Relaxed point defects in Zr5BSb3 (P63/mcm)

Each is one defect in a periodic cell, named by the atoms that it adds and removes. Nearby atoms may have rearranged, and its site needn't be the most stable one. Unless it was free, the lattice is the bulk crystal's, which may come from another functional.

One interstitial H atom (B4HSb12Zr20), relaxed in r2SCAN with the lattice free:
37
Lattice="4.2503 7.3583 -0.0035 4.2503 -7.3583 -0.0035 0.0098 0 -11.5954" pbc="T T T"
Zr 3.289 -5.652 -10.189
Sb 1.728 -2.949 -10.189
Zr 2.024 -0.013 -10.197
Sb 5.146 -0.013 -10.19
Sb 1.728 2.922 -10.189
Zr 3.289 5.626 -10.189
Zr 4.28 -2.478 -8.74
B 0.041 -0.013 -8.75
Zr 4.28 2.452 -8.74
Sb 2.577 -4.439 -7.281
Zr 1.029 -1.759 -7.321
Sb 3.478 -0.013 -7.334
Zr 6.558 -0.013 -7.308
Zr 1.029 1.732 -7.321
Sb 2.577 4.412 -7.281
H 1.188 -0.013 -6.182
Zr 4.262 -2.46 -5.838
B 8.455 -0.013 -5.798
Zr 4.262 2.433 -5.838
Zr 3.268 -5.641 -4.358
Sb 1.707 -2.948 -4.388
Sb 5.127 -0.013 -4.381
Sb 1.707 2.921 -4.388
Zr 3.268 5.615 -4.358
Zr 2.014 -0.013 -4.286
Zr 4.265 -2.467 -2.938
B 0.012 -0.013 -2.89
Zr 4.265 2.44 -2.938
Sb 2.574 -4.437 -1.485
Zr 1.017 -1.741 -1.473
Sb 3.416 -0.013 -1.471
Zr 6.529 -0.013 -1.481
Zr 1.017 1.714 -1.473
Sb 2.574 4.411 -1.485
Zr 4.272 -2.469 -0.038
B 0.023 -0.013 -0.04
Zr 4.272 2.442 -0.038
